Relaxed structures from a DFT study of Si on Al's site next to a vacancy of Al in Al2O3 (R-3c)

They can include metastable forms and reference structures, such as a clean host or a free molecule. Learned potentials proposed many of the starting structures, and made any amorphous part.

A periodic cell (Al74O114Si, net moment 2 μB), relaxed in HSE06:
189
Lattice="4.7529 10.9763 -4.3267 7.1293 -9.6043 -4.3267 -11.8822 -1.372 -4.3267" pbc="T T T"
O -0.724 -1.494 -11.893
O 1.631 0.129 -11.917
O -1.028 1.197 -11.878
Al 0.041 -0.063 -11.015
Al -0.008 -2.767 -10.578
Al -2.407 1.377 -10.531
Al 2.398 1.355 -10.533
O -1.643 -5.382 -9.75
O 0.72 1.269 -9.771
O -3.835 -4.154 -9.734
O 0.922 -4.117 -9.736
O -1.653 -2.86 -9.735
O 3.106 -2.856 -9.73
O -4.026 -1.263 -9.731
O 0.732 -1.272 -9.729
O 5.482 -1.261 -9.727
O -1.454 -0.008 -9.708
O 3.3 -0.009 -9.728
O -4.039 1.258 -9.728
O 5.478 1.26 -9.734
O -1.644 2.845 -9.742
O 3.116 2.857 -9.706
O -3.83 4.107 -9.739
O 0.941 4.116 -9.741
O -1.662 5.387 -9.697
Al -4.762 -5.666 -8.879
Al -0.009 -5.482 -8.893
Al -2.381 -1.384 -8.882
Al 2.381 -1.384 -8.879
Al 7.137 -1.379 -8.885
Al 4.765 2.748 -8.882
Al -4.757 2.753 -8.888
Al 0.001 2.756 -8.908
Al -2.38 6.867 -8.886
Al -2.406 -4.127 -8.426
Al 2.382 -4.12 -8.417
Al -4.761 -0.002 -8.4
Al -0.014 -0.002 -8.392
Al 4.763 -0.004 -8.4
Al 9.516 0.005 -8.423
Al -2.379 4.128 -8.426
Al 2.381 4.111 -8.395
Al -4.754 8.241 -8.424
O -0.954 -9.574 -7.567
O -2.902 -8.343 -7.552
O -0.723 -6.74 -7.562
O -3.284 -5.502 -7.584
O 1.455 -5.483 -7.573
O -5.479 -4.186 -7.558
O -0.736 -4.227 -7.576
O 4.046 -4.232 -7.584
O -3.104 -2.628 -7.57
O 1.652 -2.637 -7.573
O 6.408 -2.643 -7.571
O -5.682 -1.361 -7.562
O -0.922 -1.374 -7.561
O 3.835 -1.375 -7.569
O 8.59 -1.369 -7.572
O -3.106 -0.109 -7.565
O 1.647 -0.111 -7.582
O 6.412 -0.113 -7.569
O -5.488 1.485 -7.568
O -0.729 1.486 -7.576
O 4.03 1.481 -7.562
O 8.82 1.49 -7.566
O -3.301 2.748 -7.578
O 1.456 2.736 -7.576
O 6.222 2.738 -7.57
O -5.489 4.005 -7.572
O -0.725 4.005 -7.579
O 4.032 4.003 -7.56
O 8.804 4.002 -7.596
O -7.856 5.596 -7.575
O -3.109 5.606 -7.561
O 1.652 5.601 -7.572
O -5.673 6.865 -7.572
O -0.925 6.868 -7.556
O -3.112 8.134 -7.566
O -5.501 -6.657 -7.523
Al -7.09 -6.859 -6.767
Al 2.375 -6.86 -6.738
Al -2.356 -6.783 -6.682
Al 9.498 -2.751 -6.732
Al -4.756 -2.741 -6.728
Al -0.003 -2.75 -6.733
Al 4.763 -2.747 -6.719
Al -7.138 1.365 -6.731
Al -2.383 1.379 -6.729
Al 2.376 1.366 -6.726
Al 7.125 1.362 -6.717
Al -4.755 5.49 -6.733
Al 0.002 5.49 -6.73
Al 4.76 5.494 -6.732
Al -2.372 9.6 -6.719
Al -4.789 -5.487 -6.274
Al 4.746 -5.479 -6.276
Al -9.502 2.75 -6.279
Al -0.002 2.744 -6.258
Al 7.144 6.854 -6.252
Al 2.379 -9.597 -6.247
Al 0.019 -5.481 -6.249
Al -7.139 -1.373 -6.246
Al -2.379 -1.369 -6.241
Al 2.382 -1.38 -6.244
Al 7.138 -1.401 -6.229
Al -4.761 2.744 -6.25
Al 4.75 2.744 -6.239
Al -2.374 6.855 -6.241
Al 2.377 6.865 -6.25
O 5.658 -6.867 -5.57
O 7.864 -5.603 -5.566
O 3.114 -8.113 -5.418
O 0.927 -6.86 -5.406
O -1.631 -5.588 -5.395
O 3.105 -5.598 -5.418
O -8.781 -4 -5.406
O -4.028 -4.006 -5.404
O 0.732 -4.002 -5.409
O 5.479 -4.014 -5.414
O -6.215 -2.731 -5.391
O -1.457 -2.742 -5.404
O 3.302 -2.747 -5.412
O -8.796 -1.477 -5.415
O -4.027 -1.478 -5.402
O 0.725 -1.488 -5.42
O 5.482 -1.482 -5.411
O -6.414 0.114 -5.403
O -1.644 0.122 -5.396
O 3.101 0.112 -5.415
O -8.6 1.371 -5.417
O -3.835 1.374 -5.415
O 0.918 1.369 -5.422
O 5.67 1.371 -5.403
O -6.413 2.635 -5.41
O -1.651 2.634 -5.422
O 3.091 2.633 -5.398
O -4.031 4.231 -5.418
O 0.729 4.226 -5.423
O 5.48 4.225 -5.404
O -1.451 5.476 -5.395
O 3.304 5.49 -5.419
O 0.728 6.748 -5.413
O 5.487 6.746 -5.411
O 3.108 8.351 -5.412
O 0.922 9.61 -5.404
Al 4.808 -8.148 -4.638
Al -2.384 -4.11 -4.564
Al 2.386 -4.114 -4.565
Al -9.605 0.009 -4.64
Al -4.756 0.01 -4.567
Al 0.012 0.002 -4.583
Al 4.744 -0.006 -4.563
Al -2.382 4.102 -4.582
Al 2.366 4.127 -4.584
Al 4.76 8.228 -4.572
Al 2.391 -6.862 -4.09
Al 4.785 -2.756 -4.078
Al -4.759 -2.743 -4.087
Al -0.001 -2.742 -4.091
Al -7.145 1.381 -4.096
Al -2.364 1.39 -4.08
Al 2.352 1.373 -4.079
Al 0.006 5.466 -4.076
Al 4.747 5.484 -4.092
O -0.737 -1.241 -3.258
O 1.454 -0.031 -3.286
O -3.133 2.869 -3.29
O 3.815 4.097 -3.259
O 1.674 5.387 -3.291
O 1.653 -5.383 -3.248
O -0.92 -4.109 -3.244
O 3.823 -4.11 -3.244
O 1.643 -2.859 -3.248
O -3.108 -2.85 -3.243
O -5.485 -1.252 -3.24
O 4.026 -1.262 -3.247
O -3.295 0.013 -3.245
O -5.491 1.262 -3.247
O -0.701 1.336 -3.223
O 4.007 1.261 -3.244
O 1.564 2.833 -3.223
O -0.868 4.051 -3.224
Al -2.383 -1.365 -2.406
Al 2.377 -1.38 -2.416
Si -0.001 2.744 -2.203
Al -0.003 -0.014 -1.954
O 0.727 1.468 -1.224
O 0.916 -1.374 -1.091
O -1.645 -0.102 -1.09

A periodic cell (Al74O114Si, charge -1, net moment 1 μB), relaxed in HSE06:
189
Lattice="4.7529 10.9763 -4.3267 7.1293 -9.6043 -4.3267 -11.8822 -1.372 -4.3267" pbc="T T T"
O -0.721 -1.489 -11.901
O 1.647 0.109 -11.891
O -0.911 1.376 -11.851
Al -0.017 -0.003 -11.036
Al 0.008 -2.747 -10.584
Al 2.375 1.373 -10.57
Al -2.365 1.527 -10.591
O 3.084 -2.842 -9.795
O -4.022 1.286 -9.76
O 0.896 4.11 -9.755
O -1.646 -5.374 -9.742
O -3.825 -4.102 -9.739
O 0.911 -4.114 -9.734
O -1.646 -2.847 -9.741
O -4.026 -1.255 -9.741
O 0.725 -1.259 -9.738
O 5.476 -1.257 -9.725
O -1.458 0.029 -9.734
O 3.296 0 -9.737
O 0.738 1.264 -9.717
O 5.474 1.259 -9.735
O 3.093 2.859 -9.725
O -1.645 2.849 -9.587
O -3.845 4.114 -9.59
O -1.646 5.385 -9.584
Al -4.701 -5.482 -8.897
Al 0.003 -5.485 -8.888
Al 2.38 -1.378 -8.902
Al -2.37 -1.349 -8.911
Al 7.127 -1.333 -8.896
Al -4.766 2.741 -8.875
Al 0.003 2.741 -8.872
Al 4.746 2.741 -8.896
Al -2.378 6.87 -8.871
Si -2.384 4.116 -8.627
Al -4.727 -8.269 -8.373
Al -2.37 -4.105 -8.41
Al 2.374 -4.108 -8.431
Al -4.748 -0.003 -8.418
Al -0.002 0.003 -8.41
Al 4.742 -0.009 -8.399
Al 9.516 -0.006 -8.413
Al 2.374 4.124 -8.414
Al -4.759 8.226 -8.415
O -5.485 -6.745 -7.68
O 4.012 -4.176 -7.704
O 8.787 4.006 -7.689
O -0.916 -9.607 -7.568
O -3.088 -8.343 -7.565
O -0.729 -6.746 -7.565
O -3.294 -5.484 -7.59
O 1.474 -5.481 -7.551
O -0.726 -4.229 -7.573
O -3.103 -2.625 -7.575
O 1.637 -2.624 -7.591
O -5.67 -1.372 -7.567
O -0.922 -1.371 -7.575
O 3.832 -1.383 -7.576
O 8.579 -1.369 -7.578
O -3.096 -0.099 -7.587
O 1.65 -0.103 -7.572
O 6.401 -0.109 -7.57
O -5.466 1.487 -7.574
O 4.014 1.485 -7.568
O 8.783 1.48 -7.589
O 6.199 2.732 -7.569
O -3.245 2.808 -7.611
O 1.436 2.769 -7.554
O -0.808 4.017 -7.605
O 4.019 4.008 -7.562
O -3.078 5.522 -7.609
O -7.859 5.6 -7.577
O 1.62 5.59 -7.567
O -5.669 6.845 -7.587
O -3.113 8.103 -7.571
O -5.49 -4.225 -7.533
O 6.398 -2.649 -7.548
O -0.704 1.47 -7.533
O -5.514 3.986 -7.541
O -0.928 6.899 -7.538
Al -0.054 5.486 -6.767
Al -2.392 -6.837 -6.727
Al 2.532 -6.796 -6.726
Al 4.721 -2.881 -6.726
Al -4.745 -2.759 -6.716
Al 0 -2.743 -6.735
Al 9.509 -2.736 -6.73
Al -7.124 1.371 -6.72
Al -2.375 1.4 -6.747
Al 2.368 1.377 -6.721
Al 7.155 1.381 -6.732
Al -4.739 5.465 -6.75
Al 4.762 5.5 -6.715
Al -2.377 9.598 -6.724
Al 2.363 -9.581 -6.277
Al -4.897 -5.553 -6.261
Al 0.019 -5.51 -6.25
Al -2.376 -1.363 -6.259
Al 2.391 -1.368 -6.27
Al -9.501 2.738 -6.257
Al 7.256 6.769 -6.268
Al 2.374 6.858 -6.265
Al -7.127 -1.374 -6.249
Al 7.106 -1.373 -6.249
Al -0.025 2.729 -6.238
Al 4.751 2.745 -6.25
Al -4.757 2.756 -6.24
Al -2.372 6.85 -6.228
O -3.833 1.355 -5.476
O 3.105 -8.131 -5.442
O 0.914 -6.863 -5.389
O -1.655 -5.601 -5.408
O 7.87 -5.599 -5.444
O -8.76 -4.024 -5.433
O -4.05 -4.023 -5.408
O 0.713 -4.006 -5.41
O -6.214 -2.737 -5.398
O -1.463 -2.743 -5.413
O 3.29 -2.736 -5.443
O -8.775 -1.493 -5.402
O -4.024 -1.485 -5.414
O 0.729 -1.484 -5.417
O 5.48 -1.48 -5.395
O -6.401 0.113 -5.412
O -1.642 0.112 -5.406
O 3.103 0.118 -5.406
O -8.582 1.37 -5.404
O 0.922 1.374 -5.395
O 5.677 1.377 -5.405
O -6.405 2.629 -5.401
O -1.642 2.644 -5.404
O 3.097 2.635 -5.405
O -4.048 4.232 -5.435
O 0.706 4.223 -5.398
O 5.469 4.217 -5.395
O -1.444 5.491 -5.413
O 3.287 5.487 -5.409
O 5.5 6.734 -5.411
O 0.729 6.777 -5.417
O 3.106 8.338 -5.415
O 0.921 9.616 -5.423
O 5.693 -6.858 -5.302
O 3.109 -5.602 -5.297
O 5.489 -4.019 -5.317
Al 4.73 -8.277 -4.58
Al -2.4 -4.118 -4.588
Al 2.351 -4.078 -4.579
Al -9.486 -0.008 -4.56
Al -4.747 0.013 -4.579
Al 0.003 -0.007 -4.566
Al 4.753 0.008 -4.57
Al 2.377 4.112 -4.556
Al 4.766 8.211 -4.583
Al -2.451 4.11 -4.473
Al 4.752 -5.488 -4.333
Al 2.329 -6.868 -4.086
Al -0.009 -2.75 -4.088
Al -4.758 -2.74 -4.089
Al 4.771 -2.7 -4.087
Al -7.11 1.38 -4.068
Al -2.372 1.369 -4.103
Al 2.369 1.372 -4.075
Al 4.752 5.488 -4.088
Al 0.04 5.586 -4.15
O 3.838 -4.12 -3.362
O -3.116 2.796 -3.367
O -0.784 4.085 -3.396
O -3.106 -2.859 -3.253
O 1.644 -2.86 -3.262
O -3.294 -0.016 -3.27
O -5.464 1.273 -3.252
O 1.657 5.394 -3.265
O 1.65 -5.389 -3.201
O -0.934 -4.124 -3.249
O -5.488 -1.257 -3.248
O -0.727 -1.264 -3.248
O 4.02 -1.248 -3.244
O 1.457 -0.009 -3.239
O -0.726 1.264 -3.218
O 4.025 1.266 -3.243
O 1.633 2.852 -3.236
O 3.827 4.11 -3.243
Al -2.383 -1.372 -2.412
Al 2.375 -1.404 -2.405
Al -0.037 2.729 -2.316
Al 0.01 -0.011 -1.925
O 0.927 -1.382 -1.084
O -1.637 -0.124 -1.085
O 0.737 1.468 -1.061

A periodic cell (Al74O114Si, charge -2), relaxed in HSE06:
189
Lattice="4.7529 10.9763 -4.3267 7.1293 -9.6043 -4.3267 -11.8822 -1.372 -4.3267" pbc="T T T"
O -0.722 -1.489 -11.901
O 1.647 0.106 -11.889
O -0.911 1.377 -11.851
Al -0.018 0 -11.038
Al 0.007 -2.749 -10.586
Al 2.374 1.371 -10.574
Al -2.363 1.53 -10.591
O 3.083 -2.838 -9.802
O -4.02 1.284 -9.757
O 0.897 4.109 -9.757
O -1.648 -5.378 -9.743
O -3.826 -4.103 -9.737
O 0.908 -4.116 -9.733
O -1.646 -2.849 -9.74
O -4.026 -1.256 -9.738
O 0.724 -1.26 -9.738
O 5.475 -1.259 -9.723
O -1.459 0.028 -9.735
O 3.296 0 -9.736
O 0.737 1.261 -9.721
O 5.474 1.256 -9.732
O 3.096 2.857 -9.728
O -1.642 2.848 -9.586
O -3.842 4.114 -9.586
O -1.646 5.386 -9.586
Al -4.705 -5.487 -8.903
Al -0.001 -5.489 -8.889
Al 2.382 -1.382 -8.9
Al 7.128 -1.371 -8.889
Al -2.37 -1.35 -8.911
Al -4.761 2.742 -8.865
Al 0.006 2.738 -8.865
Al 4.744 2.737 -8.894
Al -2.375 6.868 -8.865
Si -2.377 4.116 -8.62
Al -4.723 -8.271 -8.408
Al -2.372 -4.108 -8.414
Al 2.374 -4.119 -8.435
Al -4.745 -0.001 -8.414
Al 0 0.003 -8.411
Al 4.747 -0.015 -8.396
Al 9.511 -0.008 -8.414
Al 2.373 4.124 -8.414
Al -4.758 8.226 -8.414
O -5.484 -6.747 -7.68
O 3.97 -4.158 -7.684
O 8.781 4.006 -7.68
O -0.917 -9.611 -7.568
O -3.089 -8.346 -7.565
O -0.733 -6.749 -7.566
O -3.295 -5.482 -7.586
O -0.729 -4.229 -7.573
O -3.103 -2.625 -7.575
O 1.63 -2.623 -7.593
O -5.669 -1.371 -7.563
O -0.922 -1.373 -7.577
O 3.831 -1.382 -7.573
O 8.583 -1.37 -7.573
O -3.093 -0.098 -7.585
O 1.651 -0.104 -7.572
O 6.403 -0.107 -7.566
O -5.462 1.487 -7.572
O 4.017 1.483 -7.568
O 8.782 1.478 -7.586
O 6.198 2.731 -7.565
O -3.245 2.807 -7.611
O 1.443 2.759 -7.572
O -0.809 4.019 -7.611
O 4.021 4.009 -7.563
O -3.077 5.522 -7.611
O -7.858 5.601 -7.577
O 1.631 5.603 -7.585
O -5.669 6.843 -7.585
O -3.112 8.103 -7.571
O 1.462 -5.487 -7.547
O -5.49 -4.221 -7.525
O 6.399 -2.639 -7.547
O -0.698 1.468 -7.536
O -5.51 3.987 -7.536
O -0.922 6.894 -7.536
Al -2.396 -6.84 -6.729
Al 2.521 -6.804 -6.722
Al 4.729 -2.898 -6.722
Al -4.744 -2.76 -6.711
Al 0.001 -2.743 -6.735
Al 9.505 -2.746 -6.735
Al -7.119 1.377 -6.721
Al -2.365 1.406 -6.739
Al 2.367 1.379 -6.721
Al 7.156 1.379 -6.729
Al -4.729 5.461 -6.739
Al -0.036 5.481 -6.739
Al 4.761 5.504 -6.711
Al -2.378 9.593 -6.721
Al 2.365 -9.591 -6.27
Al -4.897 -5.555 -6.264
Al 0.017 -5.51 -6.251
Al -2.377 -1.363 -6.259
Al 2.393 -1.369 -6.27
Al 7.101 -1.376 -6.251
Al -9.512 2.728 -6.27
Al 7.259 6.769 -6.264
Al 2.368 6.856 -6.259
Al -7.128 -1.374 -6.248
Al -0.026 2.745 -6.221
Al 4.753 2.746 -6.248
Al -4.74 2.766 -6.221
Al -2.365 6.838 -6.221
O -3.837 1.345 -5.475
O 0.754 4.237 -5.475
O 3.097 -8.138 -5.432
O 0.911 -6.865 -5.387
O -1.652 -5.603 -5.411
O 7.875 -5.597 -5.432
O -8.761 -4.022 -5.43
O -4.048 -4.021 -5.408
O 0.713 -4.006 -5.41
O -6.215 -2.736 -5.394
O -1.463 -2.745 -5.414
O 3.286 -2.73 -5.432
O -8.776 -1.491 -5.401
O -4.024 -1.487 -5.411
O 0.728 -1.482 -5.417
O 5.481 -1.473 -5.387
O -6.401 0.111 -5.409
O -1.643 0.101 -5.406
O 3.103 0.12 -5.405
O -8.578 1.369 -5.405
O 0.924 1.375 -5.397
O 5.679 1.378 -5.401
O -6.401 2.628 -5.397
O -1.651 2.621 -5.417
O 3.104 2.634 -5.409
O -4.035 4.235 -5.417
O 5.476 4.218 -5.394
O -1.445 5.492 -5.417
O 3.299 5.491 -5.411
O 5.506 6.737 -5.408
O 0.734 6.76 -5.406
O 3.108 8.338 -5.414
O 0.918 9.604 -5.417
O 5.677 -6.859 -5.29
O 3.103 -5.604 -5.29
O 5.477 -4.002 -5.29
Al 4.73 -8.275 -4.576
Al -2.4 -4.122 -4.584
Al 2.351 -4.075 -4.576
Al -9.496 -0.004 -4.567
Al -4.747 0.01 -4.573
Al 0.001 0 -4.562
Al 4.751 0.01 -4.567
Al 2.364 4.116 -4.573
Al 4.768 8.215 -4.584
Al -2.377 4.116 -4.36
Al 4.752 -5.488 -4.333
Al 2.328 -6.868 -4.082
Al -4.756 -2.745 -4.084
Al -0.01 -2.745 -4.087
Al 4.77 -2.698 -4.082
Al -7.114 1.375 -4.069
Al -2.373 1.372 -4.108
Al 2.365 1.384 -4.069
Al -0.002 5.492 -4.108
Al 4.755 5.486 -4.084
O 3.831 -4.12 -3.353
O -3.138 2.773 -3.357
O -0.834 4.129 -3.357
O -3.104 -2.856 -3.25
O 1.641 -2.857 -3.26
O -3.297 -0.02 -3.266
O 1.665 5.387 -3.266
O 1.647 -5.388 -3.198
O -0.929 -4.119 -3.248
O -5.489 -1.262 -3.245
O -0.726 -1.261 -3.246
O 4.018 -1.246 -3.238
O 1.458 -0.004 -3.24
O -5.473 1.265 -3.246
O -0.733 1.265 -3.221
O 4.028 1.268 -3.242
O 1.64 2.861 -3.246
O 3.836 4.11 -3.245
Al -2.378 -1.371 -2.409
Al 2.368 -1.399 -2.402
Al -0.122 2.841 -2.395
Al 0.01 0.026 -1.925
O 0.925 -1.374 -1.085
O -1.641 -0.123 -1.083
O 0.736 1.478 -1.06

A periodic cell (Al74O114Si, net moment 2 μB), relaxed in DD-r2SCAN (32.2% exact exchange):
189
Lattice="4.7188 10.8976 -4.2966 7.0782 -9.5354 -4.2966 -11.797 -1.3622 -4.2966" pbc="T T T"
O -0.718 -1.477 -11.811
O 1.623 0.128 -11.836
O -0.995 1.198 -11.808
Al 0.052 -0.066 -10.933
Al -0.008 -2.748 -10.507
Al 2.39 1.342 -10.465
Al -2.396 1.363 -10.464
O -1.631 -5.344 -9.684
O -3.808 -4.124 -9.668
O 0.913 -4.089 -9.669
O -1.64 -2.838 -9.67
O 3.084 -2.837 -9.664
O -3.997 -1.255 -9.666
O 0.73 -1.266 -9.662
O 5.443 -1.253 -9.663
O 3.276 -0.012 -9.661
O -4.012 1.249 -9.662
O 0.722 1.261 -9.709
O 5.438 1.251 -9.668
O -1.631 2.819 -9.68
O -3.803 4.075 -9.674
O 0.933 4.089 -9.674
O -1.44 -0.007 -9.649
O 3.092 2.838 -9.646
O -1.65 5.347 -9.633
Al -4.729 -5.627 -8.817
Al -0.01 -5.445 -8.832
Al -2.363 -1.372 -8.824
Al 2.366 -1.376 -8.817
Al 7.085 -1.37 -8.825
Al -4.724 2.732 -8.828
Al 0.001 2.736 -8.848
Al 4.729 2.728 -8.823
Al -2.363 6.815 -8.826
Al -2.389 -4.096 -8.37
Al 2.365 -4.092 -8.361
Al 9.443 0.009 -8.362
Al -2.363 4.097 -8.372
Al -4.719 8.178 -8.369
Al -4.727 -0.002 -8.348
Al -0.012 -0.002 -8.335
Al 4.729 -0.005 -8.347
Al 2.363 4.082 -8.337
O -0.948 -9.51 -7.513
O -2.901 -8.267 -7.51
O -0.723 -6.695 -7.511
O -5.46 -6.613 -7.473
O -3.26 -5.458 -7.531
O 1.444 -5.445 -7.522
O -5.441 -4.154 -7.508
O -0.731 -4.197 -7.524
O 4.016 -4.202 -7.533
O -3.082 -2.609 -7.519
O 1.64 -2.62 -7.521
O 6.361 -2.626 -7.521
O -5.64 -1.351 -7.512
O -0.914 -1.364 -7.512
O 3.808 -1.366 -7.518
O 8.528 -1.359 -7.52
O -3.083 -0.107 -7.517
O 1.635 -0.11 -7.531
O 6.363 -0.114 -7.519
O -5.449 1.473 -7.517
O -0.723 1.474 -7.526
O 4 1.47 -7.514
O 8.753 1.483 -7.51
O -3.277 2.728 -7.527
O 1.446 2.716 -7.526
O 6.176 2.719 -7.52
O -5.451 3.976 -7.52
O -0.721 3.976 -7.529
O 4.001 3.975 -7.51
O 8.742 3.972 -7.547
O -7.801 5.556 -7.524
O -3.087 5.563 -7.511
O 1.639 5.56 -7.52
O -5.633 6.816 -7.52
O -0.918 6.817 -7.506
O -3.089 8.073 -7.516
Al -7.037 -6.811 -6.724
Al 2.357 -6.812 -6.693
Al -4.721 -2.722 -6.684
Al -0.003 -2.73 -6.686
Al 4.728 -2.728 -6.674
Al 9.428 -2.731 -6.686
Al -7.087 1.354 -6.684
Al -2.366 1.369 -6.685
Al 2.36 1.356 -6.68
Al 7.078 1.351 -6.679
Al -4.72 5.449 -6.687
Al 0.001 5.45 -6.685
Al 4.725 5.454 -6.686
Al -2.356 9.533 -6.68
Al -2.34 -6.723 -6.63
Al 2.36 -9.53 -6.208
Al -4.757 -5.447 -6.235
Al 0.019 -5.441 -6.207
Al 4.711 -5.439 -6.235
Al -7.086 -1.365 -6.207
Al -2.362 -1.359 -6.201
Al 2.364 -1.37 -6.202
Al 7.086 -1.391 -6.189
Al -9.435 2.73 -6.237
Al -4.728 2.723 -6.209
Al -0.002 2.724 -6.217
Al 4.716 2.723 -6.199
Al -2.357 6.806 -6.201
Al 2.36 6.816 -6.207
Al 7.092 6.803 -6.211
O 5.616 -6.82 -5.533
O 7.806 -5.561 -5.529
O 3.088 -8.056 -5.383
O 0.918 -6.811 -5.371
O 3.082 -5.559 -5.382
O -1.618 -5.545 -5.357
O -8.717 -3.974 -5.371
O -3.999 -3.978 -5.368
O 0.727 -3.974 -5.373
O 5.439 -3.986 -5.379
O -6.171 -2.713 -5.356
O -1.447 -2.722 -5.368
O 3.277 -2.727 -5.377
O -8.73 -1.47 -5.381
O -3.997 -1.467 -5.368
O 0.72 -1.476 -5.383
O 5.442 -1.471 -5.376
O -6.368 0.111 -5.367
O -1.632 0.12 -5.361
O 3.079 0.11 -5.379
O -8.541 1.359 -5.378
O -3.809 1.363 -5.379
O 0.911 1.359 -5.387
O 5.628 1.359 -5.369
O -6.368 2.614 -5.373
O -1.639 2.614 -5.387
O 3.069 2.614 -5.362
O -4.002 4.199 -5.381
O 0.724 4.194 -5.387
O 5.44 4.194 -5.369
O -1.441 5.436 -5.36
O 3.279 5.45 -5.382
O 0.723 6.7 -5.376
O 5.448 6.698 -5.374
O 3.085 8.291 -5.374
O 0.914 9.542 -5.368
Al 4.765 -8.089 -4.611
Al -9.531 0 -4.613
Al 0.012 0.002 -4.551
Al -2.365 4.072 -4.551
Al 2.348 4.096 -4.552
Al -2.368 -4.079 -4.532
Al 2.369 -4.084 -4.534
Al -4.722 0.008 -4.537
Al 4.711 -0.006 -4.534
Al 4.724 8.17 -4.541
Al 2.372 -6.813 -4.064
Al -4.724 -2.724 -4.061
Al -0.001 -2.722 -4.064
Al 4.751 -2.736 -4.053
Al -7.095 1.365 -4.067
Al -2.347 1.379 -4.055
Al 2.335 1.363 -4.054
Al 0.006 5.427 -4.051
Al 4.712 5.444 -4.065
O 1.444 -0.031 -3.264
O -3.111 2.847 -3.268
O 1.66 5.348 -3.269
O 1.64 -5.345 -3.227
O -0.913 -4.079 -3.222
O 3.796 -4.081 -3.223
O -3.086 -2.829 -3.222
O 1.63 -2.838 -3.227
O 3.997 -1.254 -3.227
O -5.445 -1.245 -3.22
O -0.733 -1.232 -3.235
O -3.27 0.013 -3.223
O -5.453 1.252 -3.226
O -0.696 1.328 -3.203
O 3.978 1.252 -3.223
O 1.552 2.812 -3.203
O -0.861 4.02 -3.204
O 3.788 4.067 -3.237
Al -2.367 -1.355 -2.388
Al 2.36 -1.372 -2.401
Si -0.001 2.723 -2.19
Al -0.004 -0.014 -1.942
O 0.724 1.457 -1.218
O 0.909 -1.364 -1.084
O -1.634 -0.098 -1.081
